Relaxed structures from a DFT study of these cases:
- a 2-atom Ir cluster on α-cristobalite SiO2(101) with 4.9 NH2 per nm²
- a single Ir adatom on α-cristobalite SiO2(101) with 4.9 NH2 per nm²
- a 3-atom Ir cluster on α-cristobalite SiO2(101) with 4.9 NH2 per nm²
- a 4-atom Ir cluster on α-cristobalite SiO2(101) with 4.9 NH2 per nm²
- a 5-atom Ir cluster on α-cristobalite SiO2(101) with 4.9 NH2 per nm²
- a 6-atom Ir cluster on α-cristobalite SiO2(101) with 4.9 NH2 per nm²

They can include metastable forms and reference structures, such as a clean host or a free molecule. Learned potentials proposed many of the starting structures, and made any amorphous part.

A slab (H24Ir4N8O56Si32), relaxed in r2SCAN+rVV10 with the first 40 atoms held:
124
Lattice="12.8567 0 0 -2.0524 12.6918 0 0 0 27.6" pbc="T T F"
H 7.08 2.814 2
H 3.353 5.987 2
H -0.375 9.16 2
H 8.755 12.333 2
H 1.73 0.184 2.474
H 10.859 3.357 2.474
H 7.132 6.53 2.474
H 3.405 9.703 2.474
O 5.86 1.102 3.332
O 2.133 4.275 3.332
O 11.262 7.448 3.332
O 7.535 10.621 3.332
Si 6.589 2.542 3.355
Si 2.862 5.715 3.355
Si -0.866 8.888 3.355
Si 8.264 12.061 3.355
Si 2.254 0.294 3.843
O 9.267 0.518 3.774
Si 11.383 3.467 3.843
O 5.539 3.691 3.774
Si 7.656 6.64 3.843
O 1.812 6.864 3.774
Si 3.929 9.813 3.843
O 10.941 10.037 3.774
O 0 2.816 3.898
O 9.129 5.989 3.898
O 5.402 9.162 3.898
O 1.675 12.335 3.898
Si 5.232 0.017 4.345
O 2.383 1.84 4.29
Si 1.505 3.19 4.345
O 11.512 5.013 4.29
Si 10.634 6.363 4.345
O 7.785 8.186 4.29
Si 6.907 9.536 4.345
O 4.058 11.359 4.29
O 7.806 2.578 4.414
O 4.078 5.75 4.414
O 0.351 8.923 4.414
O 9.48 12.096 4.414
Si 9.103 1.716 4.849
Si 5.374 4.894 4.845
O 10.402 2.679 4.868
O 6.682 5.844 4.868
Si 1.653 8.065 4.852
O 2.955 9.022 4.863
Si 10.78 11.24 4.851
O -0.774 12.194 4.864
O 5.282 0.653 5.823
O 1.538 3.843 5.819
O 10.591 6.973 5.843
O 6.951 10.201 5.808
O 8.92 1.109 6.338
O 5.152 4.327 6.34
O 1.489 7.482 6.346
O 10.603 10.668 6.353
Si 4.731 0.395 7.314
O 0.219 2.161 7.317
Si 0.996 3.579 7.314
O 5.763 8.46 7.349
Si 6.409 9.938 7.295
Si 10.174 6.77 7.386
O 1.945 11.652 7.357
O 9.413 5.347 7.555
O 3.691 1.568 7.686
O -0.044 4.733 7.741
O 5.321 11.059 7.686
Si 9.54 1.229 7.826
O 7.283 3.811 7.804
Si 5.793 4.446 7.814
Si 2.126 7.637 7.828
O 9.116 7.915 7.843
Si -1.607 10.855 7.829
O 11.025 0.615 7.907
O 3.625 7.031 7.881
O -0.153 10.178 7.907
O 9.642 2.787 8.27
O 5.952 5.98 8.317
O 11.5 6.919 8.285
O 2.212 9.182 8.285
O 7.659 10.063 8.316
O -1.482 12.405 8.263
O 5.965 0.452 8.36
Si 12.529 1.056 8.362
O 2.232 3.601 8.352
Si 8.766 4.129 8.369
Si 5.127 7.38 8.372
Si 1.357 10.553 8.395
Si 3.512 2.722 8.815
Si -0.163 5.942 8.822
O 1.214 6.79 8.847
Si 8.935 9.202 8.795
Si 5.17 12.227 8.811
O 8.57 0.442 8.858
O 4.859 3.64 8.859
O 10.249 10.117 8.873
N -0.169 1.692 9.932
N 5.329 8.016 9.948
N 1.524 11.165 9.972
H 12.396 2.647 10.113
N 8.587 4.459 10.104
H 5.105 9 10.081
H 1.304 12.145 10.126
N 3.252 2.043 10.349
H 7.956 5.237 10.294
N 4.917 11.518 10.338
N -0.495 5.341 10.395
N 8.582 8.691 10.439
H 7.653 8.26 10.493
H 2.283 1.956 10.631
H 8.219 3.64 10.587
H 3.942 11.344 10.569
H 12.471 1.109 10.727
H 4.937 7.488 10.717
H 1.147 10.606 10.73
Ir 10.501 5.019 10.763
H 3.834 2.317 11.123
H 8.541 9.497 11.061
H 5.407 11.895 11.135
Ir 10.165 7.472 11.224
Ir -0.486 6.502 11.874
H 9.166 7.238 12.373
H 0.237 9.627 12.39
Ir -0.984 8.647 12.634

A slab (H24Ir4N8O56Si32, net moment 2 μB), relaxed in PBEsol with the first 40 atoms held:
124
Lattice="12.8567 0 0 -2.0524 12.6918 0 0 0 27.6" pbc="T T F"
H 7.08 2.814 2
H 3.353 5.987 2
H -0.375 9.16 2
H 8.755 12.333 2
H 1.73 0.184 2.474
H 10.859 3.357 2.474
H 7.132 6.53 2.474
H 3.405 9.703 2.474
O 5.86 1.102 3.332
O 2.133 4.275 3.332
O 11.262 7.448 3.332
O 7.535 10.621 3.332
Si 6.589 2.542 3.355
Si 2.862 5.715 3.355
Si -0.866 8.888 3.355
Si 8.264 12.061 3.355
Si 2.254 0.294 3.843
O 9.267 0.518 3.774
Si 11.383 3.467 3.843
O 5.539 3.691 3.774
Si 7.656 6.64 3.843
O 1.812 6.864 3.774
Si 3.929 9.813 3.843
O 10.941 10.037 3.774
O 0 2.816 3.898
O 9.129 5.989 3.898
O 5.402 9.162 3.898
O 1.675 12.335 3.898
Si 5.232 0.017 4.345
O 2.383 1.84 4.29
Si 1.505 3.19 4.345
O 11.512 5.013 4.29
Si 10.634 6.363 4.345
O 7.785 8.186 4.29
Si 6.907 9.536 4.345
O 4.058 11.359 4.29
O 7.806 2.578 4.414
O 4.078 5.75 4.414
O 0.351 8.923 4.414
O 9.48 12.096 4.414
Si 10.783 11.242 4.845
Si 9.111 1.717 4.857
O 10.412 2.679 4.887
Si 5.381 4.894 4.861
O 6.687 5.849 4.883
Si 1.653 8.064 4.854
O 2.955 9.032 4.88
O -0.762 12.191 4.883
O 1.474 3.874 5.828
O 10.619 7.009 5.83
O 6.973 10.171 5.843
O 5.234 0.528 5.889
O 1.466 7.455 6.329
O 10.566 10.677 6.347
O 8.94 1.11 6.357
O 5.228 4.301 6.369
O 0.487 1.945 7.23
O 5.964 8.241 7.297
Si 4.857 0.197 7.43
Si 1.076 3.465 7.358
O 9.69 5.138 7.383
Si 10.444 6.599 7.397
Si 6.592 9.73 7.352
O 3.736 6.941 7.643
O 2.21 11.395 7.647
O -0.076 10.127 7.665
O 11.161 0.547 7.782
Si 9.655 1.137 7.815
O 7.433 3.796 7.808
Si 5.904 4.351 7.843
Si 2.175 7.383 7.784
Si -1.551 10.781 7.78
O 3.76 1.27 7.922
O 9.325 7.622 8.039
O 5.484 10.755 7.954
O -0.064 4.32 8.113
O -0.972 6.702 8.078
O 2.449 3.495 8.232
O 6.2 0.351 8.337
Si 12.658 0.96 8.308
Si 8.952 4.07 8.32
Si 5.169 7.263 8.321
O 7.87 9.779 8.339
O 9.732 2.658 8.398
O 2.201 8.895 8.43
Si 1.348 10.255 8.418
O -1.369 12.284 8.361
O 5.979 5.852 8.471
O 1.466 6.304 8.706
O 8.78 0.238 8.848
Si 3.631 2.594 8.862
O 5.04 3.422 8.859
Si 9.166 8.968 8.909
O 10.385 10.019 8.863
Si 5.335 12.081 8.879
Si -0.065 5.697 9.124
N -0.134 1.682 9.865
H 12.369 2.646 9.864
N 5.174 7.988 9.882
H 4.745 8.919 9.913
N 8.911 4.627 10.009
H 8.228 5.388 10.122
N 1.061 10.655 10.134
H 0.634 11.584 10.268
N 3.295 2.126 10.472
N 4.89 11.574 10.458
H 12.308 1.162 10.639
H 8.619 3.873 10.646
H 1.806 4.858 10.595
Ir 10.793 5.402 10.595
H 4.766 7.426 10.631
N 8.838 8.69 10.629
H 2.301 1.973 10.672
N 0.786 4.9 10.696
H 1.932 10.644 10.683
H 7.97 8.175 10.833
Ir -0.239 9.083 10.881
H 5.571 11.037 10.993
Ir 10.692 7.734 11.088
H 4.474 12.287 11.057
H 3.754 2.614 11.238
H 0.43 4.073 11.182
H 8.79 9.563 11.168
Ir 0.073 6.722 11.314

A slab (H24Ir4N8O56Si32, net moment 2 μB), relaxed in rev-vdW-DF2 with the first 40 atoms held:
124
Lattice="12.8567 0 0 -2.0524 12.6918 0 0 0 27.6" pbc="T T F"
H 7.08 2.814 2
H 3.353 5.987 2
H -0.375 9.16 2
H 8.755 12.333 2
H 1.73 0.184 2.474
H 10.859 3.357 2.474
H 7.132 6.53 2.474
H 3.405 9.703 2.474
O 5.86 1.102 3.332
O 2.133 4.275 3.332
O 11.262 7.448 3.332
O 7.535 10.621 3.332
Si 6.589 2.542 3.355
Si 2.862 5.715 3.355
Si -0.866 8.888 3.355
Si 8.264 12.061 3.355
Si 2.254 0.294 3.843
O 9.267 0.518 3.774
Si 11.383 3.467 3.843
O 5.539 3.691 3.774
Si 7.656 6.64 3.843
O 1.812 6.864 3.774
Si 3.929 9.813 3.843
O 10.941 10.037 3.774
O 0 2.816 3.898
O 9.129 5.989 3.898
O 5.402 9.162 3.898
O 1.675 12.335 3.898
Si 5.232 0.017 4.345
O 2.383 1.84 4.29
Si 1.505 3.19 4.345
O 11.512 5.013 4.29
Si 10.634 6.363 4.345
O 7.785 8.186 4.29
Si 6.907 9.536 4.345
O 4.058 11.359 4.29
O 7.806 2.578 4.414
O 4.078 5.75 4.414
O 0.351 8.923 4.414
O 9.48 12.096 4.414
Si 9.109 1.714 4.864
O 10.413 2.677 4.897
Si 5.379 4.891 4.866
O 6.688 5.849 4.894
Si 1.651 8.061 4.859
O 2.958 9.03 4.89
Si 10.782 11.239 4.851
O -0.761 12.191 4.892
O 1.476 3.872 5.834
O 10.624 7.019 5.832
O 6.97 10.181 5.843
O 5.248 0.56 5.88
O 1.452 7.433 6.327
O 10.567 10.647 6.346
O 8.928 1.09 6.36
O 5.217 4.275 6.366
O 0.468 1.941 7.24
O 5.955 8.242 7.293
Si 6.568 9.74 7.349
Si 4.847 0.206 7.413
Si 1.062 3.464 7.365
O 9.694 5.134 7.38
Si 10.439 6.605 7.399
O 3.743 6.891 7.608
O 2.211 11.388 7.575
O -0.063 10.078 7.67
O 11.158 0.5 7.769
Si 9.656 1.111 7.815
O 7.443 3.751 7.783
Si 5.915 4.32 7.833
Si 2.187 7.362 7.771
Si -1.537 10.745 7.778
O 3.729 1.261 7.908
O 5.448 10.762 7.941
O 9.303 7.617 8.047
O -0.08 4.334 8.102
O -0.99 6.716 8.114
O 6.176 0.362 8.348
Si 12.656 0.923 8.303
O 2.431 3.49 8.258
Si 8.96 4.047 8.305
Si 5.171 7.231 8.301
O 7.844 9.8 8.348
O -1.347 12.259 8.339
O 9.761 2.642 8.383
O 6.011 5.832 8.445
O 2.249 8.888 8.398
Si 1.382 10.245 8.385
O 1.467 6.311 8.718
O 8.765 0.233 8.859
Si 3.622 2.581 8.865
O 5.04 3.405 8.857
Si 9.138 8.974 8.902
O 10.387 9.992 8.863
Si 5.31 12.082 8.885
Si -0.063 5.694 9.144
N -0.159 1.604 9.885
H 12.266 2.529 9.949
N 5.14 7.935 9.876
H 4.652 8.833 9.931
N 8.899 4.61 9.997
H 8.217 5.371 10.101
N 1.129 10.667 10.103
H 0.696 11.593 10.233
N 3.321 2.097 10.482
N 4.855 11.557 10.46
H 12.36 1.016 10.647
H 8.598 3.859 10.633
H 1.832 4.815 10.585
Ir 10.795 5.402 10.642
H 4.782 7.335 10.62
N 8.839 8.669 10.626
H 2.016 10.68 10.625
H 2.342 1.923 10.717
N 0.813 4.862 10.69
H 7.999 8.108 10.819
Ir -0.18 9.081 10.944
H 5.512 10.971 10.973
H 4.48 12.27 11.084
H 3.801 2.571 11.241
H 0.459 4.03 11.164
Ir 10.73 7.747 11.173
H 8.732 9.536 11.166
Ir 0.117 6.699 11.364

A slab (H24Ir4N8O56Si32, net moment 2 μB), relaxed in PBEsol with the first 40 atoms held:
124
Lattice="12.8567 0 0 -2.0524 12.6918 0 0 0 27.6" pbc="T T F"
H 7.08 2.814 2
H 3.353 5.987 2
H -0.375 9.16 2
H 8.755 12.333 2
H 1.73 0.184 2.474
H 10.859 3.357 2.474
H 7.132 6.53 2.474
H 3.405 9.703 2.474
O 5.86 1.102 3.332
O 2.133 4.275 3.332
O 11.262 7.448 3.332
O 7.535 10.621 3.332
Si 6.589 2.542 3.355
Si 2.862 5.715 3.355
Si -0.866 8.888 3.355
Si 8.264 12.061 3.355
Si 2.254 0.294 3.843
O 9.267 0.518 3.774
Si 11.383 3.467 3.843
O 5.539 3.691 3.774
Si 7.656 6.64 3.843
O 1.812 6.864 3.774
Si 3.929 9.813 3.843
O 10.941 10.037 3.774
O 0 2.816 3.898
O 9.129 5.989 3.898
O 5.402 9.162 3.898
O 1.675 12.335 3.898
Si 5.232 0.017 4.345
O 2.383 1.84 4.29
Si 1.505 3.19 4.345
O 11.512 5.013 4.29
Si 10.634 6.363 4.345
O 7.785 8.186 4.29
Si 6.907 9.536 4.345
O 4.058 11.359 4.29
O 7.806 2.578 4.414
O 4.078 5.75 4.414
O 0.351 8.923 4.414
O 9.48 12.096 4.414
Si 5.378 4.894 4.846
Si 9.11 1.717 4.873
O 10.414 2.677 4.882
O 6.685 5.85 4.884
Si 1.649 8.06 4.863
O 2.958 9.02 4.881
Si 10.785 11.24 4.865
O -0.766 12.197 4.881
O 1.537 3.863 5.806
O 10.675 6.992 5.842
O 6.973 10.143 5.846
O 5.175 0.625 5.866
O 5.161 4.295 6.336
O 1.436 7.459 6.35
O 8.951 1.16 6.395
O 10.609 10.695 6.384
O 0.26 2.142 7.333
Si 0.951 3.609 7.285
Si 10.121 6.729 7.34
Si 6.363 9.928 7.326
Si 4.69 0.399 7.403
O 9.351 5.301 7.353
O 5.563 8.516 7.37
O 1.864 11.674 7.518
O 5.344 11.142 7.632
O -0.114 4.761 7.65
O 9.073 7.91 7.726
Si 5.833 4.477 7.798
Si 9.534 1.304 7.914
O 3.669 1.565 7.922
O 7.285 3.786 7.858
O 3.523 6.932 7.885
Si 2.03 7.586 7.86
Si -1.676 10.845 7.902
O 11.026 0.69 8.044
O -0.211 10.168 8.042
O 5.99 6.044 8.205
O 2.212 3.721 8.298
Si 5.017 7.333 8.329
O 2.2 9.145 8.276
O 5.964 0.475 8.401
O 9.632 2.85 8.404
Si 8.762 4.219 8.409
O 11.3 6.773 8.446
O 7.543 9.945 8.442
O -1.529 12.39 8.389
Si 12.554 1.102 8.452
Si 1.322 10.493 8.497
Si 3.487 2.902 8.829
Si 8.862 9.075 8.836
Si 5.177 12.237 8.832
O 8.564 0.473 8.927
O 4.861 3.748 8.87
Si -0.266 5.854 8.868
O 1.053 6.806 8.875
O 10.148 10.069 8.889
N -0.022 1.825 9.983
N 8.82 4.886 9.982
N 5.145 7.814 10.03
H -0.258 2.831 10.086
H 8.359 5.791 10.113
N 1.578 10.911 10.142
H 4.902 8.814 10.167
N -0.533 5.07 10.347
N 4.878 11.433 10.311
H 6.124 7.712 10.354
N 8.53 8.336 10.358
N 3.112 2.657 10.537
H 3.878 11.293 10.514
H 1.017 11.667 10.535
H 2.14 2.29 10.605
H 11.348 5.061 10.658
H 9.305 7.784 10.733
H 12.515 1.321 10.81
H 8.584 4.27 10.76
H 1.562 10.11 10.786
H 3.748 2.049 11.065
H 8.227 8.976 11.094
H 5.377 11.736 11.146
H 0.119 5.229 11.153
Ir 3.753 6.813 11.294
Ir 2.985 4.598 11.473
Ir 2.262 7.441 12.897
Ir 1.522 5.28 13.081

A slab (H24Ir4N8O56Si32, net moment 2 μB), relaxed in rev-vdW-DF2 with the first 40 atoms held:
124
Lattice="12.8567 0 0 -2.0524 12.6918 0 0 0 27.6" pbc="T T F"
H 7.08 2.814 2
H 3.353 5.987 2
H -0.375 9.16 2
H 8.755 12.333 2
H 1.73 0.184 2.474
H 10.859 3.357 2.474
H 7.132 6.53 2.474
H 3.405 9.703 2.474
O 5.86 1.102 3.332
O 2.133 4.275 3.332
O 11.262 7.448 3.332
O 7.535 10.621 3.332
Si 6.589 2.542 3.355
Si 2.862 5.715 3.355
Si -0.866 8.888 3.355
Si 8.264 12.061 3.355
Si 2.254 0.294 3.843
O 9.267 0.518 3.774
Si 11.383 3.467 3.843
O 5.539 3.691 3.774
Si 7.656 6.64 3.843
O 1.812 6.864 3.774
Si 3.929 9.813 3.843
O 10.941 10.037 3.774
O 0 2.816 3.898
O 9.129 5.989 3.898
O 5.402 9.162 3.898
O 1.675 12.335 3.898
Si 5.232 0.017 4.345
O 2.383 1.84 4.29
Si 1.505 3.19 4.345
O 11.512 5.013 4.29
Si 10.634 6.363 4.345
O 7.785 8.186 4.29
Si 6.907 9.536 4.345
O 4.058 11.359 4.29
O 7.806 2.578 4.414
O 4.078 5.75 4.414
O 0.351 8.923 4.414
O 9.48 12.096 4.414
Si 9.108 1.714 4.877
O 10.415 2.677 4.892
Si 5.377 4.891 4.851
O 6.686 5.85 4.894
Si 1.648 8.058 4.87
O 2.961 9.02 4.891
Si 10.781 11.236 4.869
O -0.765 12.195 4.891
O 1.539 3.859 5.815
O 10.672 7.001 5.843
O 6.974 10.161 5.843
O 5.191 0.64 5.864
O 5.15 4.276 6.336
O 8.935 1.131 6.388
O 1.434 7.452 6.359
O 10.581 10.662 6.375
O 0.259 2.126 7.34
Si 0.952 3.598 7.297
O 9.367 5.276 7.343
Si 10.116 6.72 7.341
O 5.594 8.48 7.334
Si 6.362 9.916 7.321
Si 4.682 0.381 7.391
O 1.869 11.641 7.457
O -0.119 4.748 7.672
O 9.044 7.882 7.737
O 5.314 11.106 7.652
O 7.301 3.741 7.828
Si 5.845 4.436 7.793
Si 9.545 1.262 7.899
O 3.638 1.533 7.906
O 3.539 6.905 7.874
Si 2.046 7.57 7.867
Si -1.668 10.799 7.882
O 11.034 0.623 8.002
O -0.203 10.104 7.973
O 6.008 6.006 8.209
O 2.208 3.7 8.326
Si 5.042 7.308 8.31
O 2.229 9.132 8.293
O 5.94 0.452 8.419
Si 12.559 1.049 8.432
O 9.669 2.814 8.381
Si 8.78 4.176 8.389
O 11.298 6.776 8.448
O 7.543 9.945 8.444
O -1.495 12.35 8.358
Si 1.318 10.473 8.455
Si 3.487 2.864 8.836
Si 8.856 9.061 8.845
Si 5.166 12.221 8.843
O 8.564 0.449 8.921
O 4.873 3.699 8.864
Si -0.268 5.858 8.883
O 1.067 6.793 8.887
O 10.162 10.037 8.89
N -0.055 1.739 9.986
N 8.815 4.827 9.975
N 5.158 7.814 10.006
H -0.297 2.733 10.118
H 8.309 5.701 10.129
H 4.893 8.806 10.139
N 1.504 10.959 10.094
H 6.135 7.731 10.339
N 4.899 11.439 10.344
N -0.537 5.098 10.376
N 8.51 8.341 10.378
H 0.928 11.736 10.42
N 3.16 2.59 10.552
H 3.914 11.31 10.598
H 2.204 2.209 10.669
H 8.624 4.187 10.745
H 11.354 5.088 10.707
H 12.493 1.205 10.799
H 9.269 7.771 10.761
H 1.465 10.199 10.779
H 3.829 1.99 11.047
H 8.207 8.988 11.109
H 0.13 5.228 11.16
H 5.445 11.723 11.154
Ir 3.778 6.793 11.32
Ir 3.042 4.556 11.538
Ir 2.3 7.414 12.962
Ir 1.591 5.228 13.187

A slab (H24Ir5N8O56Si32, net moment 5 μB), relaxed in r2SCAN+rVV10 with the first 40 atoms held:
125
Lattice="12.8567 0 0 -2.0524 12.6918 0 0 0 27.6" pbc="T T F"
H 7.08 2.814 2
H 3.353 5.987 2
H -0.375 9.16 2
H 8.755 12.333 2
H 1.73 0.184 2.474
H 10.859 3.357 2.474
H 7.132 6.53 2.474
H 3.405 9.703 2.474
O 5.86 1.102 3.332
O 2.133 4.275 3.332
O 11.262 7.448 3.332
O 7.535 10.621 3.332
Si 6.589 2.542 3.355
Si 2.862 5.715 3.355
Si -0.866 8.888 3.355
Si 8.264 12.061 3.355
Si 2.254 0.294 3.843
O 9.267 0.518 3.774
Si 11.383 3.467 3.843
O 5.539 3.691 3.774
Si 7.656 6.64 3.843
O 1.812 6.864 3.774
Si 3.929 9.813 3.843
O 10.941 10.037 3.774
O 0 2.816 3.898
O 9.129 5.989 3.898
O 5.402 9.162 3.898
O 1.675 12.335 3.898
Si 5.232 0.017 4.345
O 2.383 1.84 4.29
Si 1.505 3.19 4.345
O 11.512 5.013 4.29
Si 10.634 6.363 4.345
O 7.785 8.186 4.29
Si 6.907 9.536 4.345
O 4.058 11.359 4.29
O 7.806 2.578 4.414
O 4.078 5.75 4.414
O 0.351 8.923 4.414
O 9.48 12.096 4.414
Si 9.105 1.725 4.832
Si 5.376 4.891 4.848
Si 10.778 11.239 4.842
O 10.412 2.673 4.867
O 6.68 5.846 4.866
Si 1.654 8.064 4.86
O 2.952 9.026 4.863
O -0.775 12.195 4.867
O 5.275 0.668 5.824
O 10.68 6.996 5.828
O 6.898 10.175 5.836
O 1.511 3.757 5.856
O 8.891 1.139 6.315
O 5.167 4.294 6.332
O 10.561 10.647 6.322
O 1.526 7.478 6.362
Si 4.73 0.358 7.307
O 9.372 5.261 7.286
Si 10.123 6.691 7.31
O 1.984 11.598 7.288
Si 0.998 3.537 7.37
O 5.717 8.427 7.391
Si 6.442 9.867 7.353
O 0.283 2.095 7.532
O -0.044 4.709 7.729
O 9.054 7.816 7.739
O -0.114 10.13 7.736
O 10.995 0.603 7.799
Si 9.541 1.3 7.779
O 3.665 1.481 7.759
O 7.291 3.757 7.828
Si 5.809 4.404 7.812
Si -1.604 10.732 7.779
Si 2.113 7.614 7.872
O 5.391 10.99 7.878
O 3.593 6.983 8.018
O 9.724 2.838 8.239
Si 8.788 4.161 8.315
O 5.939 5.939 8.296
O 2.221 9.163 8.33
O 7.719 9.925 8.334
Si 1.348 10.522 8.32
O -1.511 12.279 8.266
O 5.95 0.408 8.367
Si 12.469 0.896 8.382
O 2.261 3.636 8.378
O 11.333 6.729 8.378
Si 5.126 7.341 8.439
O 8.526 0.587 8.796
Si 3.501 2.696 8.821
O 4.859 3.584 8.832
Si -0.216 5.886 8.841
Si 8.978 9.044 8.808
O 10.376 9.833 8.778
Si 5.217 12.287 8.818
O 1.107 6.82 8.86
N 8.882 4.747 9.921
N 1.379 11.193 9.888
N 5.372 7.954 10
H 0.861 12.055 10.014
N 12.304 1.304 10.083
H 8.213 5.466 10.167
H 5.675 8.905 10.204
N 3.108 2.035 10.347
H 11.951 2.245 10.256
N -0.451 5.24 10.394
N 8.766 8.353 10.4
N 5.041 11.858 10.509
H 0.343 1.236 10.566
H 8.875 4.04 10.645
H 9.389 7.566 10.576
H 7.805 8.051 10.566
H 11.449 5.113 10.696
H 1.157 10.573 10.655
H 4.346 11.131 10.669
H 3.801 1.451 10.796
H 5.031 7.499 10.831
H 2.729 2.673 11.033
Ir 9.06 12.489 11.125
H 4.764 12.657 11.079
H 0.127 5.558 11.155
Ir 6.953 11.3 11.304
Ir 9.117 9.987 11.739
Ir 9.498 11.868 13.362
Ir 7.45 10.782 13.558

A slab (H24Ir5N8O56Si32, net moment 1 μB), relaxed in r2SCAN+rVV10 with the first 40 atoms held:
125
Lattice="12.8567 0 0 -2.0524 12.6918 0 0 0 27.6" pbc="T T F"
H 7.08 2.814 2
H 3.353 5.987 2
H -0.375 9.16 2
H 8.755 12.333 2
H 1.73 0.184 2.474
H 10.859 3.357 2.474
H 7.132 6.53 2.474
H 3.405 9.703 2.474
O 5.86 1.102 3.332
O 2.133 4.275 3.332
O 11.262 7.448 3.332
O 7.535 10.621 3.332
Si 6.589 2.542 3.355
Si 2.862 5.715 3.355
Si -0.866 8.888 3.355
Si 8.264 12.061 3.355
Si 2.254 0.294 3.843
O 9.267 0.518 3.774
Si 11.383 3.467 3.843
O 5.539 3.691 3.774
Si 7.656 6.64 3.843
O 1.812 6.864 3.774
Si 3.929 9.813 3.843
O 10.941 10.037 3.774
O 0 2.816 3.898
O 9.129 5.989 3.898
O 5.402 9.162 3.898
O 1.675 12.335 3.898
Si 5.232 0.017 4.345
O 2.383 1.84 4.29
Si 1.505 3.19 4.345
O 11.512 5.013 4.29
Si 10.634 6.363 4.345
O 7.785 8.186 4.29
Si 6.907 9.536 4.345
O 4.058 11.359 4.29
O 7.806 2.578 4.414
O 4.078 5.75 4.414
O 0.351 8.923 4.414
O 9.48 12.096 4.414
Si 5.375 4.896 4.835
Si 1.647 8.059 4.843
Si 10.781 11.24 4.848
Si 9.107 1.719 4.855
O 10.409 2.674 4.866
O 6.679 5.848 4.866
O 2.949 9.022 4.864
O -0.771 12.192 4.866
O 1.525 3.856 5.803
O 10.687 6.995 5.83
O 6.968 10.16 5.835
O 5.194 0.623 5.867
O 5.169 4.289 6.314
O 1.433 7.416 6.298
O 10.6 10.671 6.349
O 8.935 1.142 6.356
O 0.289 2.094 7.3
Si 0.969 3.562 7.281
O 9.398 5.261 7.295
Si 10.147 6.693 7.32
O 5.624 8.434 7.271
Si 6.38 9.861 7.304
Si 4.703 0.354 7.387
O 1.868 11.63 7.425
O -0.101 4.677 7.705
O 9.095 7.852 7.729
O 5.326 11.017 7.697
O 7.316 3.772 7.786
Si 5.856 4.434 7.765
O 3.561 6.924 7.78
Si 2.067 7.546 7.781
O 11.026 0.649 7.945
Si 9.54 1.271 7.855
Si -1.703 10.806 7.86
O 3.684 1.481 7.964
O -0.239 10.12 7.998
O 2.224 9.139 8.087
O 5.981 5.986 8.208
O 9.644 2.809 8.342
O 2.246 3.64 8.266
Si 8.792 4.184 8.339
Si 5.045 7.299 8.266
Si 1.301 10.428 8.336
O -1.541 12.341 8.342
O 5.942 0.331 8.424
Si 12.543 1.051 8.385
O 11.329 6.724 8.411
O 7.549 9.858 8.42
O 8.561 0.444 8.849
Si 3.518 2.848 8.825
O 4.909 3.651 8.807
O 1.089 6.771 8.775
Si 8.874 9.017 8.827
O 10.143 10.028 8.843
Si 5.212 12.169 8.837
Si -0.23 5.842 8.852
N -0.094 1.753 9.922
N 8.846 4.857 9.899
N 5.177 7.876 9.923
H -0.303 2.744 10.046
H 8.439 5.773 10.042
H 5.246 8.889 10.028
N 1.444 10.866 10.047
H 2.091 11.624 10.253
N -0.436 5.146 10.378
H 6.007 7.492 10.375
N 8.594 8.306 10.358
H 0.547 11.133 10.448
N 5.09 11.463 10.376
N 3.175 2.736 10.541
H 12.459 1.24 10.738
H 2.251 2.35 10.736
H 8.651 4.264 10.692
H 4.295 10.925 10.707
H 11.487 5.192 10.764
H 9.401 7.859 10.778
H 3.869 2.288 11.133
H 0.262 5.384 11.09
Ir 3.495 7.272 11.122
H 8.173 8.907 11.055
Ir 1.992 9.072 11.145
Ir 3.071 4.848 11.196
H 5.586 11.871 11.152
Ir 2.09 6.218 12.826
Ir 0.69 8.044 12.781
